Relaxed structures from a DFT study of Si substituting for Al at the Σ9 (221)[1-10] symmetric tilt grain boundary in CsCl-type NiAl

They can include metastable forms and reference structures, such as a clean host or a free molecule. Learned potentials proposed many of the starting structures, and made any amorphous part.

A periodic cell (Al83Ni84Si), relaxed in r2SCAN with the first 21 atoms held:
168
Lattice="6.075 6.075 0 -6.075 6.075 0 0 0 27.7289" pbc="T T T"
Al -4.05 4.291 0.31
Al 0 4.291 0.31
Al 4.05 4.291 0.31
Ni 0 2.107 1.282
Ni -4.05 6.519 1.345
Ni 0 6.519 1.345
Ni 4.05 6.519 1.345
Ni -2.025 8.182 1.282
Ni 2.025 8.182 1.282
Ni -2.025 4.365 26.165
Ni 2.025 4.366 26.165
Ni 0 10.44 26.165
Ni -4.05 5.968 26.339
Ni 0 5.968 26.339
Ni 4.05 5.968 26.339
Al -2.025 2.268 27.45
Al 2.025 2.268 27.45
Al 0 8.343 27.45
Al 0 0.327 27.491
Al -2.025 6.402 27.491
Al 2.025 6.402 27.491
Al -2.026 5.59 2.285
Al 2.025 5.59 2.285
Al 0 11.661 2.287
Al -2.024 2.739 2.744
Al 2.023 2.739 2.744
Ni -4.052 4.205 2.742
Ni -0.002 4.208 2.737
Ni 4.048 4.205 2.742
Al -0.001 8.813 2.745
Ni -0.001 1.592 3.664
Ni -2.029 7.673 3.665
Ni 2.027 7.673 3.665
Al -4.051 6.265 4.009
Al -0.001 6.269 4.006
Al 4.05 6.265 4.009
Ni -2.026 4.816 4.533
Ni 2.023 4.816 4.533
Ni -0.002 10.892 4.542
Al -0.001 3.529 5.034
Al -2.027 9.602 5.047
Al 2.025 9.602 5.047
Ni -2.02 2.169 5.445
Ni 2.017 2.168 5.445
Ni -0.001 8.246 5.448
Al -0.001 0.805 5.97
Al -2.028 6.886 5.959
Al 2.026 6.886 5.959
Ni -4.051 5.553 6.412
Ni -0.001 5.552 6.405
Ni 4.049 5.553 6.412
Al -2.025 4.196 6.913
Al 2.021 4.196 6.913
Al -0.002 10.267 6.925
Ni -0.003 2.847 7.384
Ni -2.034 8.907 7.409
Ni 2.029 8.907 7.409
Al -4.061 7.58 7.854
Al -0.003 7.591 7.85
Al 4.056 7.58 7.854
Ni -0.003 0.127 8.423
Ni -2.03 6.234 8.37
Ni 2.026 6.234 8.37
Al -4.038 4.866 8.769
Al -0.003 4.879 8.784
Al 4.032 4.866 8.769
Ni -2.03 3.573 9.309
Ni 2.026 3.573 9.309
Ni -0.002 9.675 9.338
Al -0.003 2.168 9.761
Al -2.042 8.217 9.793
Al 2.035 8.217 9.793
Ni -4.126 6.821 10.174
Ni 4.12 6.821 10.173
Ni -0.004 6.86 10.151
Al -2.038 5.61 10.882
Al 2.03 5.61 10.882
Si -0.004 11.694 10.9
Ni -0.003 4.138 11.096
Ni -4.127 4.166 11.089
Ni 4.122 4.167 11.088
Al -2.039 2.84 11.639
Al 2.03 2.84 11.639
Al -0.004 8.864 11.651
Ni -0.005 1.71 12.254
Ni -2.039 7.817 12.316
Ni 2.03 7.817 12.316
Ni -4.064 6.196 12.478
Ni -0.005 6.213 12.467
Ni 4.054 6.196 12.478
Al -0.005 3.822 13.575
Al -2.027 5.77 13.623
Al 2.018 5.77 13.623
Al -2.036 9.9 13.594
Al 2.026 9.9 13.594
Al -0.005 11.845 13.627
Al -4.047 7.884 14.167
Al -0.005 7.878 14.181
Al 4.038 7.884 14.167
Ni -2.026 3.99 15.144
Ni 2.017 3.99 15.144
Ni -0.004 10.066 15.145
Ni -0.004 5.649 15.205
Ni -4.056 5.657 15.199
Ni 4.047 5.657 15.2
Al -0.004 0.512 16.148
Al -2.028 6.584 16.146
Al 2.021 6.584 16.145
Al -0.003 3.358 16.608
Ni -4.052 7.965 16.599
Ni -0.002 7.966 16.605
Ni 4.047 7.966 16.599
Al -2.029 9.435 16.609
Al 2.022 9.435 16.609
Ni -2.026 4.503 17.523
Ni 2.022 4.503 17.523
Ni -0.002 10.579 17.523
Al -4.053 5.908 17.869
Al -0.003 5.907 17.871
Al 4.046 5.908 17.869
Ni -0.003 1.282 18.398
Ni -2.028 7.357 18.397
Ni 2.021 7.357 18.397
Al -2.028 2.571 18.902
Al 2.022 2.571 18.901
Al -0.003 8.647 18.904
Ni -0.002 3.927 19.305
Ni -2.027 10.003 19.302
Ni 2.024 10.004 19.302
Al -2.027 5.288 19.819
Al 2.022 5.288 19.818
Al -0.002 11.363 19.819
Ni -4.052 6.625 20.275
Ni -0.002 6.625 20.276
Ni 4.048 6.625 20.276
Al -0.003 1.904 20.778
Al -2.028 7.98 20.778
Al 2.022 7.98 20.778
Ni -2.028 3.258 21.263
Ni 2.022 3.258 21.263
Ni -0.003 9.333 21.264
Al -4.053 4.594 21.705
Al -0.003 4.594 21.705
Al 4.047 4.594 21.705
Ni -2.028 5.95 22.227
Ni 2.021 5.95 22.227
Ni -0.003 12.024 22.228
Al -4.053 7.301 22.654
Al -0.002 7.301 22.655
Al 4.047 7.301 22.654
Ni -0.002 2.54 23.169
Ni -2.028 8.616 23.169
Ni 2.023 8.616 23.169
Al -2.027 3.956 23.643
Al 2.023 3.956 23.643
Al -0.002 10.031 23.644
Ni -4.052 5.313 24.023
Ni -0.002 5.313 24.023
Ni 4.047 5.313 24.023
Al -0.002 0.498 24.746
Al -2.027 6.573 24.746
Al 2.023 6.573 24.746
Ni -4.052 8.04 24.961
Ni -0.003 8.04 24.961
Ni 4.047 8.04 24.961
Al -0.001 3.275 25.509
Al -2.026 9.351 25.508
Al 2.024 9.35 25.509

A slab (Al83Ni84Si), relaxed in r2SCAN with the first 21 atoms held:
168
Lattice="6.075 6.075 0 -6.075 6.075 0 0 0 39.63" pbc="T T F"
Ni -2.024 4.349 16.581
Ni 2.026 4.349 16.581
Ni 0.001 10.424 16.581
Ni -4.049 5.957 16.733
Ni 0.001 5.957 16.733
Ni 4.051 5.957 16.733
Al -2.024 2.251 17.849
Al 2.026 2.251 17.849
Al 0.001 8.326 17.849
Al 0.001 0.313 17.891
Al -2.024 6.388 17.891
Al 2.026 6.388 17.891
Al -4.049 4.27 18.435
Al 0.001 4.27 18.435
Al 4.051 4.27 18.435
Ni 0.001 2.087 19.417
Ni -2.024 8.162 19.417
Ni 2.026 8.162 19.417
Ni -4.049 6.499 19.472
Ni 0.001 6.499 19.472
Ni 4.051 6.499 19.472
Al 0.003 0.61 6.497
Al -2.022 6.685 6.497
Al 2.028 6.685 6.497
Ni -4.046 8.021 7.013
Ni 0.004 8.021 7.013
Ni 4.053 8.021 7.013
Al 0.003 3.304 7.236
Al -2.022 9.379 7.236
Al 2.028 9.379 7.236
Ni -2.022 4.577 7.86
Ni 2.028 4.577 7.86
Ni 0.003 10.652 7.86
Al -4.048 5.936 8.208
Al 0.002 5.936 8.208
Al 4.052 5.936 8.208
Ni 0.002 1.225 8.837
Ni -2.023 7.3 8.837
Ni 2.027 7.3 8.837
Al -2.024 2.574 9.283
Al 2.026 2.574 9.283
Al 0.001 8.649 9.283
Ni 0.002 3.94 9.694
Ni -2.023 10.015 9.694
Ni 2.027 10.015 9.694
Al -2.024 5.277 10.21
Al 2.026 5.277 10.21
Al 0.001 11.352 10.21
Ni -4.048 6.618 10.672
Ni 0.002 6.618 10.672
Ni 4.052 6.618 10.672
Al 0.001 1.907 11.177
Al -2.024 7.982 11.177
Al 2.026 7.982 11.177
Ni -2.024 3.258 11.645
Ni 2.026 3.257 11.645
Ni 0.001 9.332 11.645
Al -4.049 4.591 12.102
Al 0.001 4.591 12.102
Al 4.051 4.591 12.102
Ni -2.025 5.954 12.623
Ni 2.025 5.954 12.623
Ni 0 12.028 12.623
Al -4.05 7.306 13.047
Al 0 7.306 13.047
Al 4.05 7.306 13.047
Ni 0 2.54 13.568
Ni -2.025 8.615 13.568
Ni 2.025 8.614 13.568
Al -2.025 3.953 14.038
Al 2.025 3.953 14.038
Al 0 10.028 14.038
Ni -4.051 5.316 14.409
Ni -0.001 5.316 14.409
Ni 4.049 5.316 14.409
Al 0 0.491 15.147
Al -2.025 6.566 15.147
Al 2.025 6.566 15.147
Ni -4.051 8.033 15.359
Ni -0.001 8.033 15.359
Ni 4.049 8.033 15.359
Al 0.001 3.279 15.898
Al -2.024 9.354 15.898
Al 2.026 9.354 15.898
Al -2.024 5.571 20.412
Al 2.025 5.571 20.412
Al 0.001 11.647 20.412
Al -2.025 2.721 20.874
Al 2.025 2.72 20.874
Ni -4.051 4.189 20.867
Ni -0.001 4.188 20.87
Ni 4.05 4.189 20.867
Al 0 8.796 20.873
Ni 0 1.578 21.799
Ni -2.024 7.651 21.796
Ni 2.023 7.651 21.796
Al -4.049 6.249 22.134
Al 0 6.247 22.138
Al 4.05 6.249 22.134
Ni -2.024 4.798 22.662
Ni 2.024 4.798 22.663
Ni 0 10.876 22.662
Al 0 3.511 23.174
Al -2.025 9.586 23.167
Al 2.025 9.586 23.166
Ni -2.026 2.152 23.574
Ni 2.025 2.152 23.574
Ni -0.001 8.228 23.574
Al -0.001 0.793 24.094
Al -2.025 6.865 24.09
Al 2.024 6.865 24.09
Ni -4.051 5.532 24.534
Ni -0.001 5.533 24.546
Ni 4.049 5.532 24.534
Al -2.025 4.178 25.044
Al 2.023 4.178 25.044
Al -0.001 10.255 25.045
Ni -0.002 2.824 25.537
Ni -2.027 8.898 25.519
Ni 2.024 8.898 25.519
Al -4.052 7.559 25.979
Al -0.002 7.563 25.981
Al 4.048 7.559 25.979
Ni -0.001 0.128 26.508
Ni -2.022 6.203 26.498
Ni 2.019 6.202 26.498
Al -4.049 4.857 26.911
Al -0.002 4.861 26.928
Al 4.044 4.857 26.911
Ni -2.021 3.551 27.431
Ni 2.017 3.552 27.43
Ni -0.002 9.632 27.435
Al -0.003 2.114 27.91
Al -2.028 8.2 27.884
Al 2.022 8.2 27.884
Ni -4.041 6.818 28.304
Ni -0.003 6.835 28.315
Ni 4.035 6.818 28.304
Al -2.025 5.582 29.088
Al 2.02 5.582 29.088
Al -0.002 11.657 29.075
Ni -4.041 4.124 29.215
Ni -0.001 4.118 29.237
Ni 4.038 4.124 29.215
Al -2.018 2.795 29.737
Al 2.014 2.796 29.737
Al -0.002 8.884 29.752
Ni -2.04 7.789 30.353
Ni 2.035 7.789 30.353
Ni -0.001 1.735 30.465
Ni -4.108 6.198 30.633
Ni -0.001 6.204 30.643
Ni 4.106 6.199 30.633
Al -0.002 3.842 31.696
Al -2.062 9.861 31.664
Al 2.06 9.861 31.663
Si 0 12.131 31.947
Al -2.051 6.046 31.979
Al 2.051 6.046 31.979
Al -4.1 7.936 32.31
Al -0.002 7.926 32.302
Al 4.097 7.937 32.31
Ni -0.001 10.165 32.992
Ni -2.045 4.058 33.126
Ni 2.04 4.058 33.126
Ni -4.133 5.641 33.086
Ni 0 5.638 33.145
Ni 4.134 5.642 33.086

A slab (Al83Ni84Si), relaxed in r2SCAN with the first 21 atoms held:
168
Lattice="6.075 6.075 0 -6.075 6.075 0 0 0 39.63" pbc="T T F"
Ni -2.024 4.349 16.581
Ni 2.026 4.349 16.581
Ni 0.001 10.424 16.581
Ni -4.049 5.957 16.733
Ni 0.001 5.957 16.733
Ni 4.051 5.957 16.733
Al -2.024 2.251 17.849
Al 2.026 2.251 17.849
Al 0.001 8.326 17.849
Al 0.001 0.313 17.891
Al -2.024 6.388 17.891
Al 2.026 6.388 17.891
Al -4.049 4.27 18.435
Al 0.001 4.27 18.435
Al 4.051 4.27 18.435
Ni 0.001 2.087 19.417
Ni -2.024 8.162 19.417
Ni 2.026 8.162 19.417
Ni -4.049 6.499 19.472
Ni 0.001 6.499 19.472
Ni 4.051 6.499 19.472
Al 0.004 0.611 6.496
Al -2.021 6.686 6.496
Al 2.029 6.686 6.496
Ni -4.045 8.021 7.013
Ni 0.005 8.021 7.013
Ni 4.055 8.021 7.013
Al 0.004 3.305 7.236
Al -2.021 9.38 7.236
Al 2.029 9.38 7.236
Ni -2.021 4.578 7.86
Ni 2.029 4.578 7.86
Ni 0.004 10.652 7.86
Al -4.047 5.936 8.208
Al 0.003 5.937 8.208
Al 4.053 5.936 8.208
Ni 0.003 1.226 8.837
Ni -2.022 7.3 8.837
Ni 2.028 7.3 8.837
Al -2.023 2.575 9.283
Al 2.027 2.575 9.283
Al 0.002 8.649 9.283
Ni 0.003 3.941 9.694
Ni -2.022 10.015 9.694
Ni 2.028 10.015 9.694
Al -2.023 5.277 10.21
Al 2.027 5.277 10.21
Al 0.002 11.352 10.21
Ni -4.048 6.619 10.672
Ni 0.002 6.619 10.672
Ni 4.052 6.619 10.672
Al 0.002 1.907 11.177
Al -2.023 7.982 11.177
Al 2.027 7.982 11.177
Ni -2.024 3.258 11.645
Ni 2.026 3.258 11.645
Ni 0.001 9.333 11.645
Al -4.049 4.591 12.102
Al 0.001 4.591 12.102
Al 4.051 4.591 12.102
Ni -2.025 5.954 12.623
Ni 2.025 5.954 12.623
Ni 0 12.029 12.623
Al -4.049 7.307 13.047
Al 0.001 7.307 13.047
Al 4.051 7.307 13.047
Ni 0 2.54 13.568
Ni -2.025 8.615 13.568
Ni 2.025 8.615 13.568
Al -2.024 3.953 14.038
Al 2.026 3.953 14.038
Al 0.001 10.028 14.038
Ni -4.051 5.316 14.409
Ni -0.001 5.316 14.409
Ni 4.049 5.316 14.409
Al 0 0.492 15.147
Al -2.025 6.566 15.147
Al 2.025 6.566 15.147
Ni -4.051 8.033 15.359
Ni 0 8.033 15.359
Ni 4.05 8.033 15.359
Al 0.001 3.279 15.898
Al -2.024 9.354 15.898
Al 2.026 9.354 15.898
Al -2.024 5.57 20.412
Al 2.026 5.57 20.412
Al 0.001 11.646 20.412
Al -2.025 2.72 20.874
Al 2.025 2.72 20.874
Ni -4.05 4.189 20.867
Ni -0.001 4.188 20.869
Ni 4.049 4.189 20.867
Al 0 8.796 20.873
Ni 0 1.577 21.798
Ni -2.025 7.651 21.796
Ni 2.025 7.651 21.796
Al -4.05 6.248 22.136
Al 0 6.248 22.136
Al 4.051 6.248 22.136
Ni -2.024 4.798 22.663
Ni 2.024 4.798 22.663
Ni 0 10.874 22.662
Al 0 3.509 23.172
Al -2.026 9.586 23.167
Al 2.026 9.586 23.167
Ni -2.025 2.152 23.574
Ni 2.024 2.151 23.575
Ni -0.001 8.228 23.57
Al -0.001 0.79 24.093
Al -2.025 6.865 24.089
Al 2.025 6.865 24.089
Ni -4.05 5.53 24.539
Ni -0.001 5.532 24.54
Ni 4.048 5.53 24.54
Al -2.024 4.177 25.046
Al 2.022 4.177 25.047
Al -0.001 10.253 25.044
Ni -0.001 2.822 25.531
Ni -2.027 8.898 25.521
Ni 2.025 8.898 25.52
Al -4.052 7.558 25.979
Al -0.001 7.563 25.972
Al 4.05 7.559 25.979
Ni -0.001 0.123 26.504
Ni -2.022 6.202 26.496
Ni 2.021 6.203 26.496
Al -4.048 4.854 26.917
Al -0.001 4.859 26.926
Al 4.045 4.854 26.917
Ni -2.02 3.548 27.436
Ni 2.018 3.548 27.436
Ni -0.001 9.625 27.432
Al -0.002 2.117 27.904
Al -2.029 8.2 27.887
Al 2.026 8.2 27.887
Ni -4.046 6.82 28.302
Ni -0.001 6.848 28.294
Ni 4.043 6.821 28.302
Al -2.019 5.576 29.069
Al 2.017 5.575 29.07
Al -0.001 11.662 29.066
Ni -4.045 4.118 29.227
Ni 0 4.115 29.239
Ni 4.046 4.118 29.227
Al -2.024 2.786 29.749
Al 2.023 2.785 29.75
Al 0 8.902 29.762
Ni -0.001 1.712 30.423
Ni -2.013 7.783 30.36
Ni 2.013 7.784 30.358
Ni -4.049 6.192 30.623
Ni 0.001 6.211 30.608
Ni 4.05 6.191 30.623
Al 0.001 3.828 31.693
Al -2.068 9.829 31.675
Al 2.067 9.827 31.676
Al 0.001 11.97 31.936
Al -2.041 6.011 31.959
Al 2.043 6.014 31.962
Si -0.002 7.828 32.2
Al -4.115 7.879 32.314
Al 4.117 7.88 32.313
Ni -0.001 9.893 32.997
Ni -2.011 4.014 33.114
Ni 2.011 4.014 33.114
Ni -4.053 5.555 33.127
Ni 4.056 5.556 33.127
Ni 0.001 5.695 33.111

A slab (Al83Ni84Si), relaxed in r2SCAN with the first 21 atoms held:
168
Lattice="6.075 6.075 0 -6.075 6.075 0 0 0 39.63" pbc="T T F"
Ni -2.024 4.349 16.581
Ni 2.026 4.349 16.581
Ni 0.001 10.424 16.581
Ni -4.049 5.957 16.733
Ni 0.001 5.957 16.733
Ni 4.051 5.957 16.733
Al -2.024 2.251 17.849
Al 2.026 2.251 17.849
Al 0.001 8.326 17.849
Al 0.001 0.313 17.891
Al -2.024 6.388 17.891
Al 2.026 6.388 17.891
Al -4.049 4.27 18.435
Al 0.001 4.27 18.435
Al 4.051 4.27 18.435
Ni 0.001 2.087 19.417
Ni -2.024 8.162 19.417
Ni 2.026 8.162 19.417
Ni -4.049 6.499 19.472
Ni 0.001 6.499 19.472
Ni 4.051 6.499 19.472
Al 0.019 0.607 6.499
Al -2.033 6.682 6.499
Si 2.03 6.718 6.611
Ni -4.044 8.022 7.009
Ni 0.052 7.978 7.002
Ni 4.011 7.977 7.002
Al -0.014 3.283 7.239
Al -2 9.358 7.239
Al 2.031 9.374 7.269
Ni 2.031 4.606 7.815
Ni -2.016 4.583 7.857
Ni 0.002 10.658 7.856
Al -4.045 5.94 8.217
Al 0.012 5.93 8.208
Al 4.047 5.93 8.208
Ni -0.003 1.223 8.835
Ni -2.012 7.298 8.835
Ni 2.03 7.302 8.862
Al -2.023 2.578 9.277
Al 2.028 2.584 9.268
Al 0.006 8.653 9.278
Ni 0.005 3.941 9.688
Ni -2.022 10.016 9.688
Ni 2.029 10.033 9.706
Al -2.018 5.279 10.212
Al 2.028 5.273 10.209
Al 0 11.354 10.211
Ni -4.046 6.623 10.671
Ni 0.005 6.621 10.675
Ni 4.053 6.621 10.675
Al 0.002 1.91 11.173
Al -2.021 7.985 11.173
Al 2.028 7.989 11.184
Ni 2.028 3.253 11.634
Ni -2.022 3.262 11.651
Ni 0.002 9.336 11.651
Al -4.048 4.596 12.104
Al 0.005 4.591 12.101
Al 4.049 4.591 12.101
Ni -2.019 5.956 12.621
Ni 2.026 5.957 12.627
Ni -0.004 12.031 12.621
Al -4.048 7.309 13.045
Al 0.003 7.309 13.048
Al 4.051 7.309 13.048
Ni 0 2.542 13.566
Ni -2.023 8.617 13.566
Ni 2.026 8.618 13.571
Al -2.023 3.957 14.04
Al 2.026 3.953 14.034
Al 0.001 10.031 14.04
Ni -4.05 5.321 14.405
Ni 0.002 5.318 14.408
Ni 4.049 5.318 14.408
Al 0 0.493 15.147
Al -2.024 6.568 15.147
Al 2.026 6.568 15.15
Ni -4.05 8.034 15.357
Ni 0 8.035 15.358
Ni 4.05 8.035 15.358
Al 0.001 3.281 15.897
Al -2.024 9.355 15.897
Al 2.026 9.357 15.898
Al -2.024 5.569 20.411
Al 2.026 5.569 20.411
Al 0.001 11.644 20.411
Al -2.024 2.719 20.874
Al 2.026 2.719 20.874
Ni -4.05 4.187 20.867
Ni 0 4.187 20.867
Ni 4.05 4.187 20.867
Al 0.001 8.794 20.874
Ni 0 1.573 21.796
Ni -2.025 7.648 21.796
Ni 2.025 7.648 21.796
Al -4.049 6.245 22.136
Al 0.001 6.245 22.135
Al 4.051 6.245 22.135
Ni -2.024 4.795 22.661
Ni 2.026 4.795 22.661
Ni 0.001 10.87 22.661
Al 0.001 3.507 23.167
Al -2.024 9.582 23.167
Al 2.026 9.582 23.167
Ni -2.024 2.149 23.573
Ni 2.026 2.149 23.573
Ni 0.001 8.224 23.573
Al 0.001 0.787 24.09
Al -2.024 6.862 24.09
Al 2.026 6.862 24.09
Ni -4.049 5.527 24.538
Ni 0.001 5.527 24.537
Ni 4.051 5.527 24.538
Al -2.024 4.174 25.044
Al 2.026 4.174 25.044
Al 0.001 10.249 25.044
Ni 0.001 2.819 25.522
Ni -2.024 8.894 25.522
Ni 2.026 8.894 25.522
Al -4.049 7.555 25.977
Al 0.001 7.555 25.976
Al 4.051 7.555 25.977
Ni 0.002 0.122 26.499
Ni -2.024 6.197 26.498
Ni 2.027 6.197 26.498
Al -4.049 4.852 26.919
Al 0.001 4.852 26.918
Al 4.051 4.852 26.919
Ni -2.024 3.544 27.431
Ni 2.026 3.544 27.431
Ni 0.001 9.619 27.431
Al 0 2.118 27.889
Al -2.025 8.192 27.889
Al 2.025 8.193 27.889
Ni -4.049 6.824 28.304
Ni 0.001 6.823 28.304
Ni 4.051 6.824 28.304
Al -2.024 5.573 29.067
Al 2.026 5.573 29.067
Al 0.001 11.648 29.068
Ni -4.047 4.112 29.227
Ni 0.003 4.112 29.227
Ni 4.053 4.112 29.227
Al -2.023 2.793 29.746
Al 2.027 2.792 29.746
Al 0.002 8.867 29.746
Ni 0.002 1.703 30.371
Ni -2.023 7.779 30.371
Ni 2.027 7.779 30.371
Ni -4.047 6.18 30.623
Ni 0.003 6.18 30.622
Ni 4.053 6.18 30.623
Al 0.003 3.767 31.683
Al -2.022 9.842 31.683
Al 2.027 9.842 31.683
Al -2.022 5.971 31.943
Al 2.028 5.972 31.943
Al 0.003 12.046 31.944
Al -4.048 7.876 32.3
Al 0.002 7.876 32.3
Al 4.052 7.876 32.301
Ni -2.023 3.995 33.118
Ni 2.027 3.995 33.118
Ni -4.046 5.569 33.132
Ni 0.003 5.569 33.132
Ni 4.053 5.569 33.132
Ni 0.002 10.07 33.118

A slab (Al83Ni84Si), relaxed in r2SCAN with the first 21 atoms held:
168
Lattice="6.075 6.075 0 -6.075 6.075 0 0 0 39.63" pbc="T T F"
Ni -2.024 4.349 16.581
Ni 2.026 4.349 16.581
Ni 0.001 10.424 16.581
Ni -4.049 5.957 16.733
Ni 0.001 5.957 16.733
Ni 4.051 5.957 16.733
Al -2.024 2.251 17.849
Al 2.026 2.251 17.849
Al 0.001 8.326 17.849
Al 0.001 0.313 17.891
Al -2.024 6.388 17.891
Al 2.026 6.388 17.891
Al -4.049 4.27 18.435
Al 0.001 4.27 18.435
Al 4.051 4.27 18.435
Ni 0.001 2.087 19.417
Ni -2.024 8.162 19.417
Ni 2.026 8.162 19.417
Ni -4.049 6.499 19.472
Ni 0.001 6.499 19.472
Ni 4.051 6.499 19.472
Al 0.003 0.61 6.497
Al -2.022 6.685 6.497
Al 2.028 6.685 6.497
Ni -4.047 8.02 7.013
Ni 0.003 8.02 7.013
Ni 4.053 8.02 7.013
Al 0.002 3.304 7.236
Al -2.023 9.379 7.236
Al 2.027 9.379 7.236
Ni -2.022 4.577 7.86
Ni 2.027 4.577 7.86
Ni 0.002 10.652 7.86
Al -4.048 5.936 8.209
Al 0.002 5.936 8.208
Al 4.052 5.936 8.209
Ni 0.002 1.225 8.837
Ni -2.023 7.3 8.837
Ni 2.027 7.3 8.837
Al -2.024 2.574 9.283
Al 2.026 2.574 9.283
Al 0.001 8.649 9.283
Ni 0.002 3.94 9.694
Ni -2.023 10.015 9.694
Ni 2.027 10.015 9.694
Al -2.024 5.277 10.21
Al 2.026 5.277 10.21
Al 0.001 11.352 10.21
Ni -4.049 6.618 10.672
Ni 0.001 6.618 10.672
Ni 4.051 6.618 10.672
Al 0.001 1.907 11.177
Al -2.024 7.982 11.177
Al 2.026 7.981 11.177
Ni -2.024 3.257 11.645
Ni 2.025 3.257 11.645
Ni 0.001 9.332 11.645
Al -4.049 4.59 12.102
Al 0.001 4.59 12.102
Al 4.05 4.59 12.102
Ni -2.026 5.953 12.623
Ni 2.024 5.953 12.623
Ni -0.001 12.028 12.623
Al -4.05 7.306 13.047
Al 0 7.306 13.047
Al 4.05 7.306 13.047
Ni 0 2.539 13.568
Ni -2.025 8.614 13.568
Ni 2.025 8.614 13.568
Al -2.025 3.953 14.038
Al 2.025 3.953 14.038
Al 0 10.027 14.038
Ni -4.051 5.316 14.409
Ni -0.001 5.316 14.409
Ni 4.049 5.316 14.409
Al 0 0.491 15.147
Al -2.025 6.566 15.147
Al 2.025 6.566 15.147
Ni -4.051 8.033 15.359
Ni 0 8.033 15.359
Ni 4.049 8.033 15.359
Al 0.001 3.279 15.898
Al -2.024 9.354 15.898
Al 2.026 9.354 15.898
Al -2.025 5.57 20.413
Al 2.026 5.575 20.411
Al 0.002 11.645 20.413
Al -2.023 2.721 20.874
Al 2.025 2.721 20.872
Ni -4.051 4.187 20.871
Ni 0 4.191 20.865
Ni 4.048 4.19 20.866
Al -0.001 8.796 20.874
Ni 0.003 1.575 21.796
Ni -2.03 7.651 21.796
Ni 2.024 7.657 21.799
Al -4.05 6.245 22.142
Al 0 6.251 22.133
Al 4.051 6.251 22.133
Ni -2.026 4.799 22.665
Ni 2.025 4.803 22.659
Ni 0 10.874 22.665
Al 0 3.512 23.163
Al -2.026 9.587 23.163
Al 2.024 9.587 23.177
Ni -2.024 2.153 23.573
Ni 2.024 2.154 23.571
Ni -0.003 8.228 23.573
Al 0.002 0.789 24.09
Al -2.029 6.864 24.09
Al 2.024 6.871 24.091
Ni -0.003 5.531 24.532
Ni 4.05 5.532 24.532
Ni -4.052 5.529 24.558
Al 2.023 4.183 25.038
Al -2.029 4.176 25.051
Al 0 10.251 25.052
Ni 0.003 2.826 25.51
Ni -2.031 8.901 25.51
Ni 2.023 8.902 25.541
Al -4.052 7.563 25.981
Al -0.005 7.561 25.972
Al 4.051 7.561 25.972
Ni 0.009 0.126 26.499
Ni -2.037 6.201 26.499
Ni 2.023 6.206 26.499
Al -0.01 4.856 26.911
Al 4.054 4.856 26.911
Al -4.053 4.859 26.957
Ni -2.037 3.545 27.447
Ni 2.022 3.565 27.419
Ni 0.007 9.62 27.447
Al 0.001 2.132 27.872
Al -2.032 8.206 27.872
Al 2.022 8.191 27.909
Ni -0.016 6.828 28.285
Ni 4.059 6.829 28.285
Ni -4.053 6.859 28.331
Al 2.022 5.6 29.049
Al -2.032 5.57 29.053
Al 0.001 11.645 29.053
Ni -0.008 4.12 29.224
Ni 4.055 4.119 29.224
Ni -4.052 4.073 29.296
Al 2.022 2.849 29.74
Al -2.004 2.772 29.757
Al -0.026 8.846 29.757
Ni 0.041 1.69 30.327
Ni -2.071 7.765 30.327
Ni 2.023 7.829 30.454
Ni -4.051 6.115 30.63
Ni 0.004 6.198 30.598
Ni 4.043 6.198 30.598
Al -0.024 3.734 31.682
Al -2.004 9.808 31.682
Si 2.023 9.859 31.654
Al 2.024 5.899 31.892
Al -1.99 6.026 31.949
Al -0.037 12.101 31.948
Al 0.071 7.841 32.307
Al 3.976 7.841 32.307
Al -4.052 7.865 32.257
Ni -2.129 3.972 32.986
Ni 0.1 10.048 32.986
Ni 2.023 3.962 33.108
Ni -4.051 5.539 33.056
Ni 0.008 5.542 33.117
Ni 4.042 5.541 33.117
